Relaxed structures: amorphous SiO2/HfO2 with an oxide layer of 75% Cs and 25% Gd

Each slab has the added oxide between SiO2 below and HfO2 above. Learned potentials melted, quenched and relaxed it. DFT then relaxed only its middle, for up to 12 steps.

A slab (Cs6Gd2Hf24O102Si24), relaxed in r2SCAN:
158
Lattice="10.5 0 0 0 10.5 0 0 0 30" pbc="T T F"
O 9.453 1.031 5.195
O 2.692 1.472 5.207
O 0.976 9.902 5.187
O 3.265 4.152 5.429
O 9.105 8.671 5.393
O 3.424 9.337 5.38
O 4.354 6.725 5.453
O 8.498 3.562 5.576
Si 9.963 10.041 5.706
O 0.69 3.065 5.825
Si 2.359 10.477 5.802
O 5.934 4.643 5.865
O 8.193 6.123 5.92
Si 9.647 2.476 5.99
Si 2.338 2.895 5.957
Si 4.397 5.188 6.068
Si 4.208 8.184 6.2
Si 7.524 4.675 6.305
Si 8.807 7.499 6.527
O 5.645 8.907 6.478
O 9.979 10.101 7.328
O 2.252 0.192 7.434
O 10.143 7.243 7.39
O 2.799 2.696 7.514
O 9.347 2.107 7.553
O 3.961 5.355 7.636
O 3.351 7.867 7.553
O 7.769 8.031 7.633
O 7.481 0.161 7.68
Si 6.704 9.219 7.663
O 7.533 4.379 7.891
Si 9.003 0.622 8.11
Si 2.952 1.328 8.378
Si 3.072 6.487 8.388
O 1.5 6.109 8.522
O 4.458 0.77 8.642
Si 10.49 6.585 8.839
O 5.961 9.177 9.111
O 9.34 5.511 9.321
Si 7.746 5.046 9.375
O 9.3 0.486 9.697
Si 4.882 10.212 9.776
O 2.556 1.686 9.908
O 6.888 6.39 9.857
O 3.597 6.624 9.894
O 0.154 7.66 10.048
O 3.51 9.325 9.986
O 7.18 3.93 10.421
O 1.588 3.957 10.467
O 4.437 3.596 10.683
Si 2.944 3.03 10.781
Si 3.559 7.952 10.784
O 5.319 0.24 11.198
Si 9.743 0.483 11.274
Si 6.383 6.821 11.356
Si 5.912 3.81 11.514
Si 0.635 8.118 11.512
O 10.465 1.926 11.575
O 4.965 7.783 11.612
O 0.288 9.711 11.621
Si 0.845 3.262 11.783
O 2.272 7.989 11.764
O 5.792 5.438 12.046
O 7.368 7.735 12.199
O 8.54 0.283 12.284
O 2.352 2.729 12.323
Gd 6.679 9.849 12.638
O 6.064 2.797 12.675
O 0.093 4.374 12.655
O 0.076 7.103 12.664
Cs 2.934 0.185 13.49
Si 0.612 5.725 13.455
O 2.188 5.741 13.615
Gd 4.188 6.535 13.719
O 4.272 8.467 14.745
O 6.637 10.069 14.809
O 10.388 5.673 14.886
Cs 8.971 8.313 14.918
Cs 7.402 2.345 15.101
O 4.784 5.491 15.341
O 8.023 5.082 15.788
Hf 5.499 9.211 16.131
Cs 2.75 3.216 16.197
Si 9.563 5.291 16.269
O 6.39 7.484 16.444
Hf 6.284 5.508 16.634
O 4.327 0.147 16.951
O 10.131 3.976 16.997
O 5.434 3.694 17.075
O 9.68 6.631 17.165
Cs 2.821 7.183 17.184
Cs 9.686 0.305 17.767
O 6.053 9.325 18.499
O 1.193 2.17 18.645
O 6.451 5.417 18.665
O 0.714 8.614 18.745
O 6.365 1.793 18.812
O 1.118 5.538 18.849
Hf 4.822 0.411 18.884
Hf 5.276 3.637 19.028
Hf 10.468 3.732 19.049
Hf 10.11 6.981 19.125
O 3.91 2.191 19.525
O 3.749 4.799 19.465
O 9 2.551 19.55
O 8.3 7.552 19.728
O 3.087 10.354 19.738
O 9.208 5.198 19.834
O 3.121 7.447 20.136
O 8.35 10.408 20.203
Hf 2.097 1.742 20.324
Hf 6.972 8.973 20.282
Hf 7.531 1.67 20.438
Hf 2.347 5.672 20.441
Hf 7.358 5.7 20.4
Hf 1.826 8.938 20.378
O 1.136 3.656 20.817
O 6.413 3.759 20.788
O 0.867 0.236 20.926
O 5.851 0.186 20.867
O 0.666 7.163 20.93
O 6.103 7.202 20.953
O 2.032 1.956 22.521
O 7.283 1.955 22.523
O 2.032 5.45 22.519
O 7.281 5.452 22.524
O 2.03 8.955 22.516
O 7.279 8.953 22.522
O 4.754 1.951 22.711
O 10.004 1.959 22.717
O 4.753 5.448 22.716
O 10.002 5.454 22.715
O 4.752 8.949 22.713
O 10.002 8.955 22.717
Hf 0.618 0.206 23.003
Hf 5.869 0.201 23.003
Hf 0.621 3.706 23.005
Hf 5.872 3.7 23.004
Hf 0.617 7.204 23
Hf 5.867 7.2 23.004
Hf 3.286 1.95 24.104
Hf 8.535 1.955 24.108
Hf 3.283 5.447 24.105
Hf 8.534 5.452 24.108
Hf 3.281 8.949 24.102
Hf 8.531 8.953 24.107
O 1.988 0.201 24.476
O 4.43 0.2 24.526
O 7.237 0.204 24.479
O 9.679 0.205 24.528
O 1.991 3.704 24.48
O 4.433 3.696 24.529
O 7.24 3.704 24.48
O 9.683 3.706 24.534
O 1.987 7.205 24.472
O 4.428 7.198 24.528
O 7.236 7.206 24.479
O 9.679 7.202 24.529

A slab (Cs6Gd2Hf24O102Si24), relaxed in r2SCAN:
158
Lattice="10.5 0 0 0 10.5 0 0 0 30" pbc="T T F"
O 9.097 1.572 5.089
O 8.231 4.339 5.178
O 7.171 6.848 5.179
O 8.261 9.441 5.235
O 0.413 10.182 5.479
Si 9.341 0.075 5.74
O 5.529 4.785 5.85
O 3.192 10.084 5.83
Si 8.939 3.014 5.881
Si 7.1 5.345 5.86
Si 7.196 8.347 5.867
O 5.653 8.899 5.885
O 5.599 0.946 6.064
O 2.897 3.779 6.303
O 10.487 3.394 6.392
Si 4.717 10.113 6.45
Si 1.708 10.411 6.462
O 1.726 1.472 6.901
O 7.702 2.66 6.905
Si 4.393 4.19 6.908
Si 1.526 3.075 6.966
Si 6.295 1.896 7.202
O 9.164 0.213 7.358
O 7.541 5.536 7.419
O 7.702 8.119 7.397
O 5.116 2.912 7.604
O 1.435 9.415 7.719
O 4.138 5.215 8.141
O 4.487 10.1 8.059
O 6.744 0.899 8.393
Si 7.386 6.855 8.363
O 1.603 3.578 8.499
Si 8.28 0.438 8.679
O 5.848 6.997 8.862
Si 1.535 9.295 9.306
O 9.007 1.714 9.362
Si 4.971 5.76 9.424
O 8.414 6.712 9.586
Si 4.369 10.04 9.679
O 8.168 9.792 9.815
O 0.721 8.035 9.918
O 3.042 9.111 9.856
O 0.864 0.124 9.979
Si 1.272 3.813 10.042
O 5.955 4.608 10.059
O 4.01 0.959 10.409
O 5.635 9.395 10.392
O 10.223 3.661 10.477
O 1.683 5.305 10.47
O 4.048 6.37 10.596
Si 9.204 2.43 10.771
O 2.201 2.802 10.852
Si 7.106 9.613 11.105
Si 8.365 6.833 11.201
O 7.799 3.02 11.318
Si 6.775 4.273 11.442
Si 3.111 1.681 11.548
Si 2.766 5.942 11.475
Si 0.596 7.851 11.53
Si 0.608 0.278 11.583
O 7.492 8.093 11.649
O 9.969 1.41 11.814
O 9.858 6.874 11.837
O 7.69 5.537 11.851
O 1.976 7.218 12.139
O 2.044 0.652 12.247
O 0.257 9.306 12.207
O 7.121 0.112 12.291
O 5.754 4.099 12.648
O 3.225 4.943 12.639
O 3.927 2.359 12.742
Si 4.279 3.862 13.339
Cs 5.662 7.803 14.169
Cs 0.762 4.698 14.581
Cs 6.591 1.628 14.747
O 4.286 3.973 14.877
Cs 9.716 9.207 15.424
O 5.652 9.774 16.213
O 0.973 7.259 16.301
Cs 2.832 9.883 16.372
O 8.107 0.665 17.161
O 1.707 4.448 17.304
O 0.358 1.244 17.389
Cs 5.162 4.423 17.552
O 7.995 8.284 17.631
Hf 1.7 6.38 17.779
Hf 6.776 9.793 17.76
O 3.23 1.751 18.03
O 3.398 7.342 18.084
Hf 1.444 2.684 18.19
Hf 9.223 1.073 18.742
O 9.891 2.987 18.932
O 6.326 1.849 19.06
O 0.454 6.719 19.302
O 5.269 9.597 19.401
Hf 4.409 1.175 19.506
Gd 9.279 8.266 19.468
O 0.059 10.127 19.496
O 5.761 6.454 19.619
O 7.898 10.11 19.645
Hf 4.174 7.628 19.902
O 1.522 3.114 20.133
O 4.526 2.997 20.258
O 3.023 5.933 20.567
O 2.901 0.615 20.658
O 8.407 1.937 20.717
O 7.98 4.528 20.807
O 2.479 8.414 20.769
Hf 6.614 2.838 20.864
Hf 10.037 3.149 20.921
O 7.812 7.92 21.057
Hf 6.632 9.684 21.148
Hf 1.298 10.135 21.135
Hf 6.835 6.132 21.215
Hf 1.286 6.732 21.159
Gd 3.048 3.861 21.463
O 5.725 1.048 21.595
O 0.249 1.334 21.712
O 0.344 4.9 21.689
O 5.327 8.2 21.668
O 0.124 8.317 21.67
O 5.476 4.697 21.774
O 1.517 3.007 23.298
O 6.767 3.001 23.303
O 1.516 6.505 23.302
O 6.766 6.505 23.302
O 1.515 10.003 23.296
O 6.767 10.011 23.303
O 4.239 3.005 23.496
O 9.489 3.007 23.494
O 4.24 6.505 23.497
O 9.488 6.506 23.495
O 4.239 10.007 23.492
O 9.488 10.005 23.492
Hf 0.103 1.256 23.778
Hf 5.356 1.256 23.788
Hf 0.104 4.757 23.784
Hf 5.353 4.754 23.786
Hf 0.104 8.256 23.782
Hf 5.354 8.257 23.784
Hf 2.767 3.003 24.884
Hf 8.019 3.004 24.887
Hf 2.768 6.504 24.885
Hf 8.018 6.505 24.886
Hf 2.767 10.004 24.882
Hf 8.02 10.005 24.887
O 1.473 1.256 25.252
O 3.914 1.253 25.31
O 6.724 1.258 25.266
O 9.167 1.254 25.307
O 1.473 4.756 25.259
O 3.915 4.754 25.31
O 6.724 4.757 25.259
O 9.166 4.755 25.31
O 1.473 8.259 25.257
O 3.914 8.255 25.308
O 6.724 8.259 25.257
O 9.166 8.256 25.31

A slab (Cs6Gd2Hf24O102Si24), relaxed in r2SCAN:
158
Lattice="10.5 0 0 0 10.5 0 0 0 30" pbc="T T F"
O 8.393 4.509 5.061
O 8.244 7.063 5.051
O 7.973 9.884 5.136
O 0.347 5.81 5.272
O 7.394 2.097 5.403
O 5.726 4.216 5.536
O 3.001 4.612 5.565
Si 9.213 5.822 5.587
O 9.852 1.128 5.739
Si 7.237 3.66 5.84
Si 8.248 0.815 5.912
Si 8.273 8.459 5.893
O 0.649 3.451 5.983
Si 1.443 4.853 6.076
O 4.195 2.248 6.172
Si 4.308 3.884 6.259
O 9.821 8.393 6.329
Si 0.405 1.994 6.62
O 1.873 1.411 6.87
O 1.326 9.439 7.139
O 9.158 5.789 7.214
Si 3.43 1.327 7.26
O 7.431 8.527 7.308
O 3.8 10.243 7.364
O 7.784 0.582 7.466
O 7.485 3.846 7.453
O 1.698 5.361 7.606
Si 0.031 8.687 7.732
O 4.382 4.26 7.863
O 3.086 7.684 7.927
O 10.147 2.132 8.015
Si 2.68 9.255 7.987
Si 8.338 4.94 8.31
Si 7.905 9.722 8.346
Si 1.965 6.646 8.545
O 0.535 7.417 8.602
O 3.798 1.893 8.732
O 9.495 9.501 8.676
O 7.461 6.029 9.12
Si 4.423 3.318 9.18
O 9.004 4.01 9.44
Si 9.954 2.689 9.526
O 2.451 9.631 9.562
O 6.989 9.76 9.669
O 5.818 3.224 9.966
O 5.034 6.343 10.072
O 2.393 6.37 10.079
O 0.712 3.502 10.192
O 3.292 3.853 10.192
O 9.528 1.455 10.457
Si 6.607 6.285 10.456
O 2.059 1.473 10.646
Si 2.085 3.038 10.878
Si 2.051 10.398 10.934
Si 3.717 6.561 10.999
O 7.138 7.64 11.199
Si 7.077 9.289 11.231
O 0.552 9.97 11.384
Si 6.318 3.465 11.537
O 6.775 5.09 11.538
O 3.858 8.004 11.656
Si 9.735 0.454 11.765
O 8.456 9.882 11.832
O 7.492 2.635 12.12
O 3.144 10.299 12.14
O 5.796 9.653 12.176
O 3.65 5.641 12.314
O 2.236 3.45 12.443
O 4.947 3.365 12.45
Cs 9.743 4.743 12.482
Si 4.26 9.215 12.658
Si 3.644 4.165 12.98
O 10.029 1.14 13.145
Cs 6.316 6.536 14.162
O 4.121 8.924 14.228
O 3.626 4.266 14.55
Cs 10.421 8.387 14.523
Cs 2.09 1.386 14.634
Cs 8.227 2.404 14.876
O 9.145 5.676 15.152
O 4.737 6.551 16.495
Gd 3.281 8.275 16.48
Gd 3.229 4.865 16.598
O 1.607 9.791 16.573
Cs 6.613 10.024 16.633
O 1.836 6.598 16.741
O 1.999 3.103 16.91
Hf 8.69 5.686 16.967
O 7.432 7.25 16.994
O 7.327 4.307 17.129
O 7.887 1.623 17.91
Hf 5.87 6.615 18.124
O 0.174 1.379 18.224
O 5.118 1.57 18.266
O 5.012 4.629 18.32
O 10.214 4.859 18.263
O 4.98 8.405 18.335
Hf 1.114 9.95 18.443
Hf 6.494 2.999 18.479
O 10.279 8.248 18.547
Hf 1.211 3.155 18.643
O 2.426 8.257 18.574
O 2.313 5.037 18.929
Hf 1.179 6.719 18.916
O 7.869 6.165 19.224
Hf 9.024 1.295 19.495
O 2.791 10.422 19.528
O 8.189 9.911 19.654
O 2.795 2.78 19.86
O 7.895 3.072 19.924
Hf 4.208 1.247 19.988
Hf 8.71 8.031 19.975
Hf 3.937 4.617 20.05
Hf 9.11 4.678 20.063
O 4.87 6.565 20.148
Hf 3.853 8.488 20.08
O 0.111 10.498 20.236
O 10.476 3.085 20.342
O 5.307 3.091 20.412
O 10.207 6.39 20.464
O 2.089 7.231 20.749
O 5.097 10.066 20.72
O 7.403 7.508 21.508
O 9.701 8.46 21.742
O 9.247 4.449 22.019
O 4.062 4.825 22.055
Hf 10.488 10.355 22.129
O 4.08 1.446 22.214
O 6.693 1.444 22.164
O 9.4 1.548 22.192
O 6.591 4.891 22.173
O 4.13 8.295 22.179
O 1.308 4.918 22.397
Hf 0.639 6.914 22.38
Hf 5.57 3.172 22.55
Hf 5.676 6.705 22.58
O 1.38 1.259 22.722
Hf 0.238 3.116 22.657
O 1.402 8.863 22.927
Hf 5.477 10.385 22.893
Hf 8.251 8.127 23.252
O 6.276 8.654 23.382
Hf 8.162 4.819 23.576
O 9.555 6.551 23.588
Hf 8.03 1.505 23.728
Hf 2.856 4.921 23.7
O 8.99 10.026 23.691
Hf 3.096 8.268 23.837
Hf 2.955 1.641 23.861
O 4.203 3.242 24.09
O 6.924 3.258 24.058
O 4.281 6.533 24.099
O 7.125 6.493 24.078
O 1.827 6.677 24.141
O 9.399 3.175 24.21
O 1.725 3.251 24.262
O 3.657 10.223 24.285
O 6.414 0.562 24.468

A slab (Cs6Gd2Hf24O102Si24), relaxed in r2SCAN:
158
Lattice="10.5 0 0 0 10.5 0 0 0 30" pbc="T T F"
O 4.413 2.258 5.133
O 3.94 5.146 5.183
O 2.058 3.404 5.321
O 4.41 7.723 5.437
O 5.436 10.142 5.524
O 2.868 0.084 5.593
O 1.858 6.798 5.592
O 9.622 7.086 5.641
Si 3.628 3.621 5.666
O 0.536 1.276 5.83
O 7.02 7.79 5.798
Si 4.308 0.776 5.881
Si 3.434 6.524 5.918
O 0.703 9.109 6.011
Si 5.616 8.594 6.088
O 10.113 3.799 6.162
Si 0.883 2.815 6.25
O 7.891 5.193 6.271
Si 0.564 7.515 6.268
Si 1.424 10.497 6.33
Si 8.194 6.815 6.392
Si 8.693 3.921 6.935
O 8.135 2.381 6.983
O 3.928 3.719 7.255
O 4.317 1.161 7.473
O 3.536 6.479 7.528
O 5.439 8.671 7.704
O 1.507 2.741 7.767
O 0.491 7.145 7.865
O 1.609 0.13 7.952
O 6.822 0.281 8.001
O 8.406 7.182 7.972
Si 4.563 2.6 8.21
Si 7.302 1.797 8.267
O 6.127 2.892 8.308
O 8.848 4.271 8.496
Si 1.221 1.483 8.754
Si 9.74 7.282 8.911
Si 6.03 9.64 8.855
O 10.137 1.567 8.978
Si 3.655 6.546 9.108
O 5.236 6.559 9.588
O 9.835 8.737 9.627
O 4.09 2.659 9.73
O 7.818 1.739 9.813
O 3.032 5.221 9.826
O 2.792 7.778 9.774
O 4.833 10.158 9.846
O 7.069 8.923 9.876
Si 8.823 4.69 10.043
O 9.685 6.101 10.068
O 1.876 1.552 10.231
Si 9.336 1.811 10.362
O 7.304 5.012 10.562
O 9.479 3.402 10.873
Si 6.023 5.961 10.892
Si 3.17 2.21 10.96
Si 9.966 9.357 11.131
O 9.792 0.499 11.251
Si 2.363 7.988 11.344
Si 3.245 5.099 11.436
Si 7.108 8.706 11.486
Si 4.578 10.133 11.463
O 0.908 8.716 11.64
O 2.798 3.562 11.836
O 4.86 5.214 11.778
O 6.593 7.19 11.812
O 3.939 1.089 11.867
O 8.661 8.805 11.991
O 3.527 8.974 11.95
O 2.494 6.465 12.058
O 6.03 9.758 12.153
Cs 9.4 5.812 13.895
Cs 4.643 7.135 14.741
Cs 2.71 2.939 15.133
Cs 0.765 9.55 15.979
O 9.814 7.16 16.41
O 8.827 6.084 16.759
O 3.188 6.388 17.203
O 2.148 1.193 17.338
O 1.53 4.232 17.552
O 4.325 3.043 17.668
Cs 7.063 4.096 17.81
Gd 0.144 5.962 18.155
Cs 7.621 8.606 18.236
Hf 3.273 4.604 18.467
Hf 3.636 1.357 18.578
Hf 3.181 7.654 18.744
O 1.249 8.366 18.686
O 4.242 9.416 18.686
Gd 0.663 2.387 18.775
O 9.674 4.006 19.053
O 4.647 6.103 19.313
O 9.899 0.633 19.488
O 2.707 2.898 19.637
O 2.039 5.907 19.653
O 2.166 0.507 19.962
O 5.271 1.017 19.974
O 9.307 6.349 19.972
Hf 0.628 9.601 20.228
O 5.856 4.041 20.627
Hf 4.799 9.515 20.704
O 6.066 7.994 20.848
O 3.222 8.143 20.78
O 9.084 9.196 20.792
Hf 9.379 4.294 20.972
O 0.326 2.744 21.158
O 8.082 2.747 21.176
Hf 5.625 5.957 21.152
Hf 9.083 1.002 21.402
Hf 5.813 2.247 21.522
Hf 2.089 6.583 21.545
O 0.632 8.005 21.534
Hf 2.291 1.792 21.58
Hf 9.188 7.39 21.601
O 7.681 5.652 21.902
O 3.813 0.096 22.039
O 0.489 0.262 21.993
O 7.246 0.422 21.961
O 3.947 2.71 21.959
O 0.313 5.472 21.997
O 3.85 5.65 22.013
O 2.159 1.494 23.614
O 5.66 1.492 23.612
O 9.161 1.492 23.612
O 2.159 6.745 23.622
O 5.659 6.743 23.617
O 9.164 6.742 23.62
O 2.162 4.219 23.814
O 5.66 4.218 23.813
O 9.163 4.217 23.812
O 2.162 9.467 23.811
O 5.662 9.466 23.809
O 9.166 9.465 23.812
Hf 0.413 0.081 24.099
Hf 3.912 0.081 24.097
Hf 7.414 0.08 24.096
Hf 0.412 5.333 24.106
Hf 3.911 5.333 24.105
Hf 7.413 5.331 24.103
Hf 2.161 2.745 25.2
Hf 5.661 2.743 25.198
Hf 9.162 2.743 25.198
Hf 2.162 7.998 25.204
Hf 5.662 7.996 25.201
Hf 9.164 7.995 25.203
O 0.409 1.449 25.571
O 3.914 1.45 25.568
O 7.412 1.451 25.566
O 0.412 3.89 25.628
O 3.91 3.891 25.628
O 7.412 3.891 25.626
O 0.41 6.7 25.58
O 3.917 6.702 25.577
O 7.409 6.703 25.572
O 0.414 9.142 25.628
O 3.911 9.144 25.625
O 7.414 9.143 25.624

A slab (Cs6Gd2Hf24O102Si24), relaxed in r2SCAN:
158
Lattice="10.5 0 0 0 10.5 0 0 0 30" pbc="T T F"
O 3.448 8.718 5.053
O 0.634 7.739 5.208
O 6.03 9.548 5.183
O 8.596 8.468 5.542
O 4.009 0.845 5.65
O 7.993 0.663 5.815
Si 2.166 7.961 5.779
Si 4.506 9.771 5.764
O 9.42 3.087 5.933
O 9.349 5.873 6.025
O 2.666 6.396 6.005
Si 7.485 9.611 5.956
O 3.148 3.468 6.117
Si 9.773 7.464 6.098
O 10.472 0.589 6.199
Si 9.185 1.55 6.493
Si 3.411 1.947 6.712
Si 9.834 4.478 6.738
Si 2.521 4.906 6.713
O 0.948 4.583 6.887
O 1.863 9.152 6.894
Si 1.078 0.036 7.255
O 2.069 1.305 7.37
O 4.611 9.432 7.362
O 7.209 9.273 7.519
O 10.144 7.732 7.674
O 4.399 2.02 8.01
O 8.902 1.745 8.093
O 3.348 5.159 8.071
O 9.188 4.302 8.227
Si 5.838 8.989 8.317
O 0.243 10.16 8.595
O 6.646 3.122 8.665
O 5.655 7.423 8.705
Si 8.267 3.084 8.84
Si 10.129 8.668 9.061
Si 5.202 2.605 9.295
O 6.093 9.822 9.643
Si 3.528 5.141 9.687
O 8.742 9.011 9.893
O 4.163 3.679 9.964
O 7.288 5.64 10.08
O 0.601 7.79 10.053
O 2.005 5.431 10.192
Si 6.082 6.729 10.153
O 8.593 3.337 10.406
O 4.593 6.121 10.44
O 5.476 1.582 10.484
Si 7.301 9.356 10.657
O 9.917 5.595 10.884
Si 0.843 6.375 10.894
Si 8.441 4.882 11.005
O 6.669 7.908 11.142
Cs 1.097 2.456 11.204
Cs 3.308 9.121 11.354
O 7.328 0.1 11.688
Si 6.087 1.236 11.981
O 1.427 6.656 12.35
O 7.99 4.814 12.509
O 6.59 2.628 12.556
O 5.008 0.471 12.864
O 2.389 0.89 12.873
O 3.998 7.157 13.434
Si 7.048 3.864 13.576
Si 2.472 6.706 13.68
Si 3.64 0.777 13.866
O 5.883 4.894 13.992
O 2.661 5.323 14.452
O 1.718 7.889 14.531
O 7.983 3.333 14.702
O 3.548 9.866 14.706
O 3.989 2.023 14.777
Cs 9.903 1.247 14.933
Cs 9.355 5.939 14.93
Hf 4.83 6.103 15.201
Si 2.67 8.796 15.548
Gd 2.627 3.465 15.793
O 0.469 3.982 15.881
O 6.111 7.152 16.257
O 3.642 7.771 16.343
O 1.563 9.546 16.466
O 4.45 4.737 16.591
O 1.479 1.666 16.822
Cs 6.517 2.066 16.88
Si 1.835 0.291 17.548
O 9.399 2.127 17.708
Cs 9.534 8.168 17.693
Hf 0.269 3.639 17.802
O 2.341 3.924 17.943
Hf 5.213 7.852 17.944
O 3.39 0.201 17.959
Hf 4.169 4.44 18.683
O 10.194 5.407 18.723
O 0.83 10.355 18.811
O 4.161 6.503 18.968
O 6.81 7.353 18.985
O 5.649 9.565 18.984
O 6.181 4.476 19.111
O 4.644 2.418 19.367
Hf 9.528 1.223 19.5
O 0.621 2.583 19.525
O 8.48 9.985 19.556
Hf 4.211 0.372 19.793
O 7.952 2.178 20.027
O 3.164 9.044 20.29
O 3.035 4.593 20.435
Hf 7.081 8.996 20.48
Hf 6.288 2.811 20.644
Hf 9.838 5.934 20.604
Hf 6.725 5.964 20.568
O 2.623 1.055 20.809
O 8.273 4.819 20.83
Hf 1.372 9.755 20.773
Hf 1.91 3.012 20.881
O 8.336 7.449 20.864
Gd 3.193 6.812 21.02
O 0.688 7.793 21.049
O 5.657 0.842 21.2
O 0.063 0.741 21.292
O 5.495 7.676 21.283
O 0.475 4.455 21.358
O 5.498 4.531 21.41
O 1.624 2.65 22.904
O 6.874 2.639 22.905
O 1.626 6.138 22.899
O 6.875 6.142 22.902
O 1.626 9.641 22.903
O 6.877 9.636 22.904
O 4.349 2.639 23.098
O 9.597 2.644 23.095
O 4.351 6.139 23.095
O 9.6 6.142 23.092
O 4.35 9.638 23.095
O 9.602 9.644 23.097
Hf 0.214 0.895 23.387
Hf 5.465 0.888 23.388
Hf 0.217 4.393 23.385
Hf 5.465 4.39 23.387
Hf 0.217 7.89 23.383
Hf 5.468 7.888 23.388
Hf 2.88 2.641 24.486
Hf 8.131 2.641 24.488
Hf 2.881 6.138 24.483
Hf 8.134 6.139 24.485
Hf 2.882 9.638 24.485
Hf 8.132 9.639 24.486
O 1.588 0.896 24.857
O 4.028 0.887 24.91
O 6.837 0.89 24.858
O 9.278 0.892 24.913
O 1.589 4.396 24.86
O 4.03 4.389 24.911
O 6.84 4.393 24.858
O 9.281 4.391 24.911
O 1.59 7.89 24.855
O 4.03 7.888 24.911
O 6.84 7.891 24.861
O 9.282 7.889 24.907

A slab (Cs6Gd2Hf24O102Si24), relaxed in r2SCAN:
158
Lattice="10.5 0 0 0 10.5 0 0 0 30" pbc="T T F"
O 0.962 0.732 5.244
O 6.463 9.793 5.19
O 8.982 10.395 5.251
O 8.366 7.775 5.428
O 3.79 0.089 5.472
O 9.45 2.54 5.492
O 7.145 3.904 5.571
O 9.337 5.275 5.801
Si 7.912 9.303 5.769
Si 9.97 1.032 5.851
O 4.889 5.607 5.874
O 4.597 8.189 5.919
Si 5.062 9.721 6.028
Si 2.286 0.317 6.108
O 4.737 3.018 6.114
Si 8.681 3.822 6.139
Si 5.747 4.28 6.306
Si 9.066 6.73 6.483
Si 4.341 6.861 6.779
O 0.046 7.358 6.813
O 1.889 9.407 6.82
O 2.49 1.681 6.981
O 2.732 6.909 7.125
Si 3.699 2.698 7.304
Si 1.471 7.931 7.377
O 7.829 9.237 7.403
O 9.979 0.842 7.467
O 5.452 10.163 7.567
O 8.011 6.479 7.743
O 8.748 3.639 7.759
O 3.157 4.156 7.844
O 6.177 4.528 7.857
O 5.326 6.929 8.089
O 4.516 2.015 8.523
O 0.675 4.201 8.483
Si 6.609 5.971 8.463
Si 6.807 9.943 8.458
O 1.327 8.095 8.939
Si 9.714 3.691 9.049
O 7.889 0.509 9.11
Si 9.55 0.725 9.06
Si 2.151 4.441 9.098
O 9.848 2.196 9.674
O 6.131 9.217 9.813
O 2.222 5.847 9.938
Si 4.12 2.535 10.008
O 6.941 5.976 10.016
O 2.649 3.275 10.137
Si 2.209 7.489 10.129
O 3.744 7.977 10.105
O 10.315 10.178 10.078
O 9.157 4.619 10.217
O 5.232 3.545 10.582
O 4.078 1.177 10.81
Si 5.071 8.507 10.906
Si 8.078 5.507 11.123
O 1.369 8.128 11.361
Si 0.61 9.628 11.497
O 1.888 0.148 11.78
Si 3.446 0.403 12.047
O 8.881 6.512 12.001
O 5.736 7.537 11.961
Si 5.805 3.705 12.086
O 7.229 4.43 12.062
O 4.359 9.553 12.06
Cs 7.638 10.328 12.16
O 6.025 2.201 12.709
Cs 1.244 5.087 12.816
O 10.19 9.635 12.767
O 4.622 4.413 12.992
O 3.701 1.267 13.41
Si 5.191 1.681 14.049
Gd 4.643 7.698 14.013
O 2.721 7.066 14.386
Cs 9.128 7.556 14.489
O 5.836 0.382 14.706
Si 4.655 4.454 14.661
O 5.423 3.027 14.989
O 5.387 5.818 15.068
Cs 1.341 10.249 15.236
O 3.239 4.284 15.441
O 4.482 8.664 16.011
O 3.608 1.398 16.206
Cs 8.457 2.559 16.247
Gd 2.722 6.715 16.611
Hf 4.916 10.488 16.622
Hf 2.757 3.034 17.06
O 1.108 8.066 17.201
O 6.567 0.831 17.362
O 1.166 1.944 17.406
O 1.551 4.822 17.375
Cs 6.554 6.095 17.713
O 3.981 6.723 18.438
O 4.489 0.057 18.638
O 4.097 2.975 18.56
O 6.959 3.334 18.819
O 9.611 6.709 18.796
O 9.668 3.332 18.861
Hf 5.914 1.712 19.011
Hf 0.402 5.049 19.046
O 10.145 10.279 18.995
Hf 0.565 8.314 19.056
Hf 0.545 1.715 19.32
O 1.576 3.577 19.805
O 1.52 6.523 19.816
O 2.296 8.886 19.817
O 7.576 8.58 19.996
O 2.218 1.231 20.26
O 7.396 1.256 20.269
Hf 3.457 6.916 20.264
Hf 8.29 3.45 20.362
Hf 3.599 10.233 20.39
Hf 8.651 10.18 20.449
Hf 3.372 3.2 20.473
O 7.353 5.243 20.485
Hf 8.469 6.837 20.504
O 4.157 5.02 20.835
O 4.713 1.612 20.866
O 9.825 1.587 20.935
O 9.837 5.016 20.895
O 4.587 8.512 20.947
O 9.949 8.478 20.935
O 8.65 3.288 22.542
O 8.652 6.785 22.539
O 8.649 10.292 22.542
O 3.397 3.275 22.563
O 3.399 6.774 22.555
O 3.396 10.286 22.556
O 5.922 3.286 22.745
O 0.678 6.788 22.746
O 5.923 6.784 22.736
O 5.92 10.288 22.739
O 0.675 3.286 22.754
O 0.674 10.288 22.751
Hf 4.802 1.536 23.041
Hf 10.059 1.538 23.034
Hf 4.805 5.034 23.041
Hf 10.06 5.038 23.03
Hf 4.806 8.534 23.033
Hf 10.062 8.538 23.031
Hf 2.14 3.283 24.147
Hf 7.394 3.288 24.127
Hf 2.142 6.783 24.14
Hf 7.393 6.787 24.122
Hf 2.142 10.284 24.142
Hf 7.39 10.288 24.124
O 3.433 1.528 24.52
O 8.681 1.541 24.499
O 3.432 5.032 24.515
O 8.682 5.042 24.494
O 3.433 8.529 24.503
O 8.681 8.538 24.492
O 0.99 1.535 24.571
O 6.242 1.538 24.561
O 0.989 5.038 24.567
O 6.242 5.041 24.561
O 0.991 8.535 24.568
O 6.242 8.538 24.554
